Relaxed surfaces of Hg3SeS2 (Cc)

Miller indices refer to the conventional cell with roughly a = 7.5 Å, b = 12.9 Å, c = 7.5 Å, beta = 109.7°. A slab's termination, or an adsorbate's site, needn't be the most stable one. Unless it was free, the lattice is the bulk crystal's, which may come from another functional.

A (010) slab with Hg6S6 beyond the crystal's formula (30 Hg, 22 S and 8 Se atoms), relaxed in r2SCAN+rVV10:
60
Lattice="7.3193 0 0 2.4456 13.7925 0 0 0 31.0661" pbc="T T F"
S 2.732 1.028 6.998
Hg 0.669 1.124 8.07
Hg 5.77 12.909 8.213
S 1.254 4.39 8.982
S 6.162 10.724 8.991
S 3.769 7.624 9.085
S 6.011 1.187 9.337
Hg 1.569 6.775 9.826
Hg 3.806 9.961 9.83
Hg 6.511 3.813 10.072
Hg 2.649 3.145 10.657
Se 2.626 0.607 11.065
Hg 7.325 10.797 11.211
Hg 4.831 6.872 11.291
S 2.468 11.411 11.277
Hg 7.335 0.412 11.379
Se 7.258 7.938 11.405
S 4.735 4.316 11.596
Se 1.302 4.18 13.199
Hg 3.535 10.309 13.343
S 3.567 7.768 13.402
Se 6.046 11.28 13.447
Hg 3.537 0.217 13.471
S 6.085 0.81 13.53
Hg 8.449 6.771 13.5
Hg 6.205 3.333 13.77
Hg 2.406 3.517 15.505
S 4.817 4.455 15.519
Hg 4.815 7.108 15.488
S 7.282 7.828 15.505
S 2.463 11.179 15.501
S 2.427 0.931 15.598
Hg 7.346 10.429 15.597
Hg 2.515 13.717 15.6
Hg 1.312 6.89 17.386
Hg 3.674 10.218 17.531
Se 6.082 0.998 17.634
Hg 5.942 3.751 17.624
S 1.18 4.332 17.587
Hg 6.081 13.735 17.624
S 6.078 11.206 17.668
Se 3.775 7.621 17.865
S 7.181 7.804 19.526
Se 2.425 11.401 19.605
S 2.477 1.061 19.709
Hg 2.468 3.814 19.7
Hg 7.323 10.368 19.828
Hg 7.338 0.464 19.886
Se 5.076 4.06 20.048
Hg 5.088 6.601 20.423
Hg 1.638 7.239 21.041
Hg 4.025 10.238 21.218
Hg 6.235 13.443 21.201
S 1.15 4.638 21.746
S 6.207 11.119 21.994
S 6.155 0.372 22.085
S 3.711 7.868 22.094
Hg 5.773 2.552 22.881
Hg 3.123 4.567 23.019
S 5.179 4.459 24.104

A (010) slab with HgSe beyond the crystal's formula (10 Hg, 6 S and 4 Se atoms), relaxed in r2SCAN+rVV10:
20
Lattice="7.3141 0 0 2.4386 6.9011 0 0 0 22.7844" pbc="T T F"
Se 8.546 6.117 6.892
S 3.632 2.634 7.011
Hg 3.86 0.249 7.674
Hg 1.471 3.662 7.68
Hg 4.819 3.382 9.099
Hg 9.51 6.886 9.209
S 7.233 2.572 9.301
Se 4.741 6.024 9.388
S 3.625 2.63 11.347
Hg 8.539 3.524 11.307
S 8.501 6.08 11.437
Hg 3.662 0.074 11.477
Se 7.179 2.573 13.396
S 4.795 6.023 13.484
Hg 4.634 3.435 13.576
Hg 9.695 6.833 13.686
Hg 3.909 0.212 15.104
Hg 1.422 3.699 15.111
S 8.509 6.085 15.773
Se 3.67 2.667 15.893

A (010) slab with Hg2S2 beyond the crystal's formula (14 Hg, 10 S and 4 Se atoms), relaxed in r2SCAN+rVV10:
28
Lattice="7.3141 0 0 2.4386 6.9011 0 0 0 26.9766" pbc="T T F"
S 4.805 6.064 6.939
S 7.257 2.609 7.002
Hg 0.251 0.237 7.711
Hg 5.141 3.722 7.702
Hg 3.593 0.093 8.905
Hg 8.492 3.411 9.029
S 3.585 2.604 9.315
Se 8.432 6.032 9.431
S 7.284 2.629 11.296
Se 4.876 6.112 11.309
Hg 4.882 3.473 11.443
Hg 7.301 0.113 11.647
S 3.558 2.592 13.413
Hg 8.445 3.472 13.397
Hg 3.569 0.022 13.579
S 8.434 6.042 13.563
Hg 4.863 3.564 15.329
Hg 7.32 0.023 15.534
Se 7.314 2.661 15.667
S 4.846 6.079 15.681
Se 3.556 2.581 17.546
S 8.461 6.055 17.661
Hg 6.054 6.861 17.948
Hg 8.469 3.544 18.071
Hg 0.264 0.271 19.275
Hg 5.128 3.688 19.265
S 7.242 2.614 20.038
S 4.819 6.06 19.974

A (010) slab with Hg4Se4 beyond the crystal's formula (28 Hg, 16 S and 12 Se atoms), relaxed in r2SCAN+rVV10:
56
Lattice="7.3193 0 0 2.4456 13.7925 0 0 0 29.1276" pbc="T T F"
Se 3.709 7.058 6.583
Se 5.826 0.244 7.11
Hg 1.876 7.672 8.058
Hg 5.254 2.378 8.158
Hg 5.418 7.358 8.335
Hg 0.473 0.062 8.64
Se 2.86 10.981 8.899
S 2.655 0.985 9.196
Se 4.649 4.425 9.443
S 7.368 8.116 9.498
Hg 7.946 11.091 9.912
Hg 2.165 3.103 10.2
S 3.861 7.703 11.111
S 6.297 0.859 11.326
Hg 3.635 10.246 11.313
Hg 3.844 0.199 11.359
S 6.112 11.409 11.39
Hg 5.797 3.343 11.537
Hg 1.545 7.021 11.613
S 0.971 4.516 11.691
Hg 4.824 6.806 13.266
Se 7.23 8.008 13.384
Hg 7.53 10.707 13.442
S 2.662 11.318 13.43
Hg 7.218 0.198 13.541
Se 2.48 1.027 13.488
Hg 2.438 3.691 13.703
S 4.907 4.315 13.723
S 3.616 7.798 15.394
Hg 8.445 7.197 15.543
Hg 3.828 0.21 15.564
Hg 3.645 10.351 15.6
Se 6.169 11.339 15.601
S 6.299 0.829 15.815
Se 1.116 4.523 15.787
Hg 5.996 3.367 15.921
Hg 7.729 10.462 17.522
S 2.467 1.083 17.646
Hg 4.488 6.845 17.556
S 7.019 7.989 17.56
Hg 2.573 3.69 17.817
S 2.77 11.088 17.879
S 4.994 4.38 17.971
Hg 2.611 13.611 18.018
Hg 8.186 6.522 19.02
Hg 4.295 0.772 19.127
S 6.205 11.576 19.542
Se 3.387 7.871 19.716
S 1.397 4.423 20.033
Se 6.463 0.678 20.268
Hg 6.526 3.574 20.642
Hg 4.238 10.757 20.664
Hg 3.998 5.849 21.037
Hg 8.028 11.179 21.008
Se 4.572 3.755 22.173
Se 2.559 10.605 22.476

A (010) slab (18 Hg, 12 S and 6 Se atoms), relaxed in r2SCAN+rVV10:
36
Lattice="7.3141 0 0 2.4386 6.9011 0 0 0 31.0871" pbc="T T F"
Se 3.639 2.67 6.848
S 8.501 6.072 6.929
Hg 3.941 0.233 7.681
Hg 1.423 3.721 7.726
Hg 0.055 0.088 8.852
Hg 4.836 3.494 9.022
S 7.228 2.59 9.334
S 4.815 6.055 9.292
S 3.621 2.636 11.223
Se 8.528 6.101 11.195
Hg 3.608 0.092 11.429
Hg 8.532 3.476 11.468
Hg 4.844 3.41 13.306
Hg 7.137 0.024 13.465
S 7.257 2.594 13.453
Se 4.791 6.055 13.512
S 3.624 2.623 15.47
Hg 8.552 3.524 15.458
Hg 3.676 0.074 15.629
S 8.501 6.073 15.617
Se 7.229 2.605 17.575
Hg 4.699 3.475 17.622
S 4.82 6.045 17.634
Hg 9.721 6.86 17.781
Hg 3.655 0.025 19.619
Hg 8.484 3.543 19.658
Se 3.652 2.651 19.892
S 8.498 6.086 19.864
S 7.253 2.604 21.795
S 4.79 6.041 21.753
Hg 7.274 0.044 22.065
Hg 4.931 3.538 22.235
Hg 3.861 0.271 23.361
Hg 1.503 3.683 23.406
S 3.625 2.621 24.158
Se 8.516 6.121 24.239

A (011) slab (48 Hg, 32 S and 16 Se atoms), relaxed in r2SCAN+rVV10 with the first 36 atoms held:
96
Lattice="14.6386 0 0 -2.4368 14.4397 0 0 0 26.2677" pbc="T T F"
S 3.611 4.043 11.079
S 10.931 4.043 11.079
S 2.393 11.185 11.122
S 9.712 11.185 11.122
Hg 4.791 11.713 11.843
Hg 12.11 11.713 11.843
Hg 6.009 4.361 11.915
Hg 13.328 4.361 11.915
S -0.054 2.148 12.124
S 7.265 2.148 12.124
Se -1.279 9.384 12.117
Se 6.041 9.384 12.117
Hg 2.371 2.615 12.778
Hg 9.691 2.615 12.778
Hg 1.218 9.787 12.918
Hg 8.538 9.787 12.918
Se 3.599 0.285 13.139
Se 10.919 0.285 13.139
S 2.387 7.52 13.129
S 9.707 7.52 13.129
Hg 6.096 0.738 13.913
Hg 13.416 0.738 13.913
Hg 4.813 7.814 13.877
Hg 12.132 7.814 13.877
S 4.834 12.91 14.108
S 12.154 12.91 14.108
S 6.053 5.611 14.151
S 13.372 5.611 14.151
Hg 1.131 6.14 14.873
Hg 8.45 6.14 14.873
Hg -0.088 13.228 14.945
Hg 7.232 13.228 14.945
Se 2.381 3.811 15.147
Se 9.7 3.811 15.147
S 1.169 11.015 15.154
S 8.488 11.015 15.154
S 12.298 4.776 7.166
Se 10.627 12.23 7.508
Hg 10.587 3.345 7.807
Hg -0.471 3.528 7.803
S 1.222 1.896 7.935
S 8.451 2.283 7.926
S 7.285 9.66 7.92
S -0.271 9.596 7.957
Hg -1.692 11.497 8.43
Se 9.983 14.273 8.548
Se 4.792 0.401 8.664
S 10.88 7.695 8.831
S 3.441 7.714 8.926
Hg 6.654 11.644 8.939
Hg 7.739 4.266 8.97
Hg 9.711 9.833 8.969
Hg 1.831 9.585 9.195
Hg 3.227 2.435 9.283
Hg 5.713 8.416 9.525
Hg 13.264 7.938 9.696
Hg 6.931 0.942 9.918
Hg -0.042 0.801 9.955
Se -0.044 5.694 9.992
S -1.123 13.12 10.296
Se 7.243 6.201 10.37
S 6.149 13.396 10.399
Hg 1.419 13.524 10.743
Hg 2.313 6.415 10.799
Hg 10.126 6.399 10.812
Hg 8.925 13.621 10.836
Hg 3.693 11.239 15.617
Hg 4.984 3.912 15.712
Hg 12.241 4.065 15.826
Hg 10.942 11.405 15.754
S 13.758 2.025 16.187
Se 12.501 9.25 16.188
Hg 8.245 2.078 16.318
Hg 7.032 9.379 16.254
S 5.866 1.637 16.356
Se 4.567 8.865 16.389
S 9.914 0.248 17.142
S 8.664 7.508 17.131
Hg 1.791 2.383 17.311
S 0.896 7.118 17.285
Hg 0.621 9.62 17.251
S -0.392 14.313 17.299
Hg 13.111 0.122 17.416
Hg 11.852 7.234 17.436
Hg 6.799 6.281 17.836
Hg 5.623 13.471 17.914
Hg 2.971 6.162 17.951
Hg 1.679 13.395 18.016
S 11.741 5.049 18.349
S 4.974 4.944 18.391
Se 10.429 12.317 18.416
Se 3.721 12.084 18.536
Hg -0.609 4.62 18.836
Hg -1.804 11.796 18.786
S 0.341 11.029 19.283
Se 1.602 3.814 19.467

A (10-1) slab (24 Hg, 16 S and 8 Se atoms), relaxed in r2SCAN+rVV10 with the first 18 atoms held:
48
Lattice="8.4497 0 0 0 12.6865 0 0 0 26.1492" pbc="T T F"
S 6.282 3.127 11.599
S 2.057 3.216 11.599
S 2.065 7.395 11.587
Se 6.287 7.413 11.581
Se 2.062 11.617 11.581
S 6.289 11.635 11.587
Hg 4.166 3.097 13.044
Hg 8.391 3.247 13.044
Hg 0.011 7.385 13.101
Hg 4.117 7.494 13.106
Hg 8.342 11.536 13.106
Hg 4.236 11.645 13.101
S 4.179 1.052 14.574
Se 8.402 1.07 14.568
Se 4.177 5.274 14.568
S 8.404 5.291 14.574
S 8.397 9.47 14.586
S 4.172 9.56 14.586
Hg 8.4 3.083 8.285
S 8.378 9.126 8.343
Hg 4.147 11.715 8.297
Se 4.181 1.453 8.419
Se 8.394 5.526 8.397
Hg 4.219 7.297 8.415
S 8.403 0.746 8.551
S 4.165 4.988 8.551
S 4.193 9.522 9.137
Hg 6.352 1.071 10.086
Hg 2.012 1.151 10.098
Hg 6.324 5.227 10.112
Hg 2.015 5.317 10.099
Hg 1.578 9.498 10.057
Hg 6.85 9.751 10.064
Hg 2.116 1.045 16.113
Hg 6.254 1.066 16.127
Hg 2.005 5.216 16.108
Hg 6.343 5.238 16.096
Hg 2.107 9.513 16.073
Hg 6.232 9.463 16.074
S 6.057 7.364 17.592
S 2.3 11.622 17.604
S 1.852 3.126 17.655
S 6.501 3.173 17.657
Se 2.363 7.387 17.717
Se 5.982 11.6 17.731
Hg 4.176 3.177 17.815
Hg 8.378 7.379 17.819
Hg 8.422 11.634 17.805

A (021) slab (36 Hg, 24 S and 12 Se atoms), relaxed in r2SCAN+rVV10 with the first 28 atoms held:
72
Lattice="9.4494 0 0 -1.8943 14.5155 0 0 0 28.1459" pbc="T T F"
Hg 1.668 1.451 11.565
Hg 0.721 8.709 11.565
Se 4.467 5.563 11.739
Se 3.519 12.821 11.739
Hg 5.425 3.17 12.366
Hg 4.478 10.428 12.366
S 9.205 0.017 12.483
S 8.258 7.274 12.483
Hg -0.315 4.971 13.171
Hg -1.262 12.229 13.171
S 3.516 1.742 13.299
S 2.569 9 13.299
Hg 3.398 6.662 13.912
Hg 2.451 13.92 13.912
S 7.287 3.463 14.085
S 6.34 10.721 14.085
Hg 8.249 1.143 14.552
Hg 7.302 8.4 14.552
S 1.58 5.174 14.883
S 0.633 12.432 14.883
Hg 2.618 2.892 15.395
Hg 1.671 10.15 15.395
Se 5.389 6.912 15.648
Se 4.442 14.17 15.648
Hg 6.385 4.524 16.233
Hg 5.438 11.782 16.233
Se 0.682 1.379 16.407
Se -0.265 8.636 16.407
Se 0.612 3.022 7.142
S 2.458 11.256 7.518
S 2.591 3.917 7.683
Hg 0.392 0.675 8.233
S 7.14 6.094 8.36
S 6.228 13.452 8.449
Hg -0.199 7.028 8.701
Hg 4.088 10.183 8.763
Hg 4.029 2.318 8.962
Hg 8.099 3.798 9.063
S 1.897 7.755 9.412
S 2.6 0.28 9.476
Hg 2.043 12.575 9.502
Hg 7.489 11.809 9.656
S 6.272 2.25 10.025
Hg 2.439 5.306 10.055
S 5.81 9.572 10.26
Hg 6.379 7.022 10.66
Hg 5.356 14.464 10.773
Se 0.519 3.768 11.006
Se 0.02 11.217 11.05
Hg 0.42 5.983 16.913
Hg -0.267 13.499 16.945
S 4.33 3.254 17.268
S 3.44 10.418 17.273
Hg 5.651 1.211 17.673
Hg 4.384 8.066 17.753
S 7.405 11.885 17.984
S 8.026 4.983 18.171
Hg 9.029 2.715 18.546
S 1.853 13.664 18.55
S 2.633 6.219 18.588
Hg 7.896 9.127 18.559
Hg 6.315 13.7 18.996
Hg 1.822 11.163 19.073
Hg 2.54 0.773 19.74
S 7.182 1.145 19.696
Hg 1.517 7.853 19.818
S 5.873 8.633 19.837
Hg 3.572 4.001 19.865
Hg 6.041 6.33 20.39
Se 1.363 2.723 20.611
Se 0.356 9.831 20.678
Se 5.757 4.049 21.16

A (311) slab (36 Hg, 24 S and 12 Se atoms), relaxed in r2SCAN+rVV10 with the first 28 atoms held:
72
Lattice="11.1787 0 0 1.6155 14.5545 0 0 0 26.179" pbc="T T F"
Hg 5.722 2.083 11.006
Hg 6.618 9.41 11.133
S 3.373 1.135 11.223
S 4.232 8.485 11.237
Hg 8.276 5.593 11.714
Hg 8.998 12.749 11.69
Se 5.821 4.59 11.887
S 6.614 11.856 11.888
Hg 9.819 1.797 12.347
Hg 10.591 8.946 12.44
Se 7.399 0.713 12.539
S 8.212 8.007 12.546
Hg 1.742 12.343 12.974
Hg 1.022 5.114 13.101
S 9.815 4.19 13.205
S 10.572 11.394 13.191
Hg 2.681 1.298 13.682
Hg 3.403 8.454 13.658
Se 0.226 0.295 13.855
S 1.019 7.56 13.856
Hg 5.84 12.056 14.315
Hg 4.996 4.651 14.408
S 2.617 3.711 14.514
Se 3.419 10.972 14.507
Hg 7.325 8.047 14.942
Hg 6.606 0.819 15.068
S 4.977 7.099 15.159
S 5.835 14.449 15.173
S 3.734 9.523 7.234
Hg 4.73 11.647 7.345
Se 5.616 13.89 7.747
S 5.198 5.688 7.87
Hg 6.042 7.891 7.923
S 6.044 2.132 8.341
Se 7.296 9.997 8.46
Hg 7.119 0.046 8.636
Hg 7.404 4.077 8.608
S 8.814 5.951 9.103
Hg 9.591 9.323 9.077
S 9.891 12.632 9.207
Hg 2.765 9.945 9.491
S 10.261 1.642 9.695
Hg 11.07 5.484 9.688
Hg 12.15 13.71 9.802
Se 11.699 8.47 9.994
Hg 4.436 6.205 10.199
Hg 5.396 13.236 10.214
Hg 1.371 2.008 10.259
Se 2.041 4.717 10.587
S 2.77 12.261 10.567
Se 7.675 10.623 15.63
S 6.721 3.308 15.725
Hg 9.302 4.056 15.739
Hg 10.378 11.84 15.818
Se 9.262 6.735 16.215
Hg 11.955 7.914 16.404
Hg 10.475 0.364 16.571
S 9.719 14.055 16.574
Hg 1.709 3.769 16.997
S 11.403 10.15 17.243
Hg 2.566 11.104 17.169
Hg 2.846 0.266 17.282
S 10.585 2.762 17.322
Hg 5.935 10.169 17.293
Hg 5.304 3.497 17.741
Hg 4.067 7.122 17.785
Hg 7.564 6.252 17.901
S 2.527 13.491 17.903
Se 1.678 6.18 18.041
S 4.126 9.589 18.611
Se 3.296 2.35 18.705
S 5.72 5.657 19.166

A (22-1) slab (24 Hg, 16 S and 8 Se atoms), relaxed in r2SCAN+rVV10 with the first 18 atoms held:
48
Lattice="7.3232 0 0 1.2222 13.9543 0 0 0 26.3063" pbc="T T F"
Se 4.556 13.633 10.84
Hg 4.622 11.004 11.195
S 7.031 10.209 11.359
Hg 7.035 7.669 11.696
S 2.111 6.816 11.894
Hg 2.145 4.3 12.318
S 4.542 3.408 12.421
Hg 4.557 0.894 12.856
S 8.173 13.945 12.97
Hg 8.125 11.41 13.336
Se 3.312 10.547 13.464
Hg 3.237 7.93 13.898
Se 5.774 7.137 13.974
Hg 5.839 4.508 14.328
S 0.925 3.713 14.492
Hg 0.93 1.173 14.829
S 3.329 0.32 15.027
Hg 4.584 11.759 15.451
Se 7.09 9.54 6.954
Se 2.332 6.152 7.394
S 4.696 2.91 8.034
Hg 4.902 9.757 7.992
Hg 7.404 7.096 8.098
S 8.283 13.4 8.531
Hg 2.457 3.796 8.616
Hg 4.92 0.664 9.013
Hg 7.882 11.034 9.097
S 3.066 9.859 9.432
Hg 3.165 7.2 9.654
S 5.714 6.529 9.8
Hg 5.65 3.95 10.174
Se 0.821 3.003 10.394
Hg 0.695 0.233 10.71
S 7.09 11.084 15.611
S 1.857 7.403 15.942
Hg 6.826 8.685 16.078
Se 4.517 3.693 16.518
Hg 2.193 4.898 16.483
Se 6.891 0.834 17.145
Hg 3.543 8.55 17.284
Hg 1.877 12.558 17.392
Hg 4.368 0.743 17.511
S 3.655 11.031 17.747
Hg 5.954 5.388 17.756
S 5.74 7.815 18.179
S 0.935 4.81 18.722
Hg 1.623 2.559 18.857
S 2.696 0.511 19.199

A (31-1) slab (30 Hg, 20 S and 10 Se atoms), relaxed in r2SCAN+rVV10 with the first 24 atoms held:
60
Lattice="9.4494 0 0 -3.7986 14.1426 0 0 0 26.1385" pbc="T T F"
Hg 6.372 3.305 11.138
S -1.215 5.048 11.086
Hg 4.464 10.239 11.053
Se -3.103 12.109 11.077
Hg 3.565 6.267 11.833
S 7.259 1.027 11.898
S 5.42 8.034 11.881
Hg 1.565 13.446 11.862
Hg 2.615 2.273 12.729
S 4.463 4.031 12.681
Hg 0.561 9.363 12.685
Se 2.552 11.117 12.678
Hg -0.253 5.189 13.449
Se 1.629 7.059 13.472
Hg -2.144 12.398 13.533
S -0.282 14.141 13.482
Hg 8.297 1.217 14.229
S 0.702 2.984 14.277
Hg 6.297 8.396 14.258
S -1.257 10.119 14.294
Hg 5.293 4.314 15.081
Se 7.284 6.067 15.074
Hg 3.548 11.366 15.125
S 5.396 13.124 15.077
S -2.788 11.387 7.026
Hg 6.54 9.077 7.39
Se 6.545 6.651 7.72
S 7.894 0.206 7.998
Hg 3.937 12.025 8.164
Se 5.959 3.217 8.413
S 3.665 9.67 8.55
Hg 5.223 0.858 8.766
Hg 4.225 4.978 8.754
Hg -1.409 11.976 8.931
Hg 1.473 9.323 9.344
S 2.344 6.204 9.537
S 0.852 12.784 9.451
Hg 7.198 7.259 10.146
Hg 9.163 0.347 10.178
Se 1.924 1.839 10.163
Hg 0.903 4.143 10.159
S -0.625 9.321 10.371
Se 6.166 1.873 15.768
S 4.392 9.017 15.837
Hg 0.415 13.878 15.95
Hg 2.168 7.495 15.964
S 3.263 5.037 16.454
Hg -0.124 10.309 16.678
Hg 1.527 2.986 16.753
S 1.761 12.006 16.785
Hg -2.665 13.073 17.141
Hg 7.699 2.968 17.322
Hg -1.015 6.461 17.557
Se 2.695 0.942 17.742
Hg 5.944 9.28 17.74
S 0.763 8.187 17.804
Hg 4.775 5.968 17.973
S -0.097 4.162 18.424
Se -1.968 11.085 18.577
S 6.413 7.114 19.132
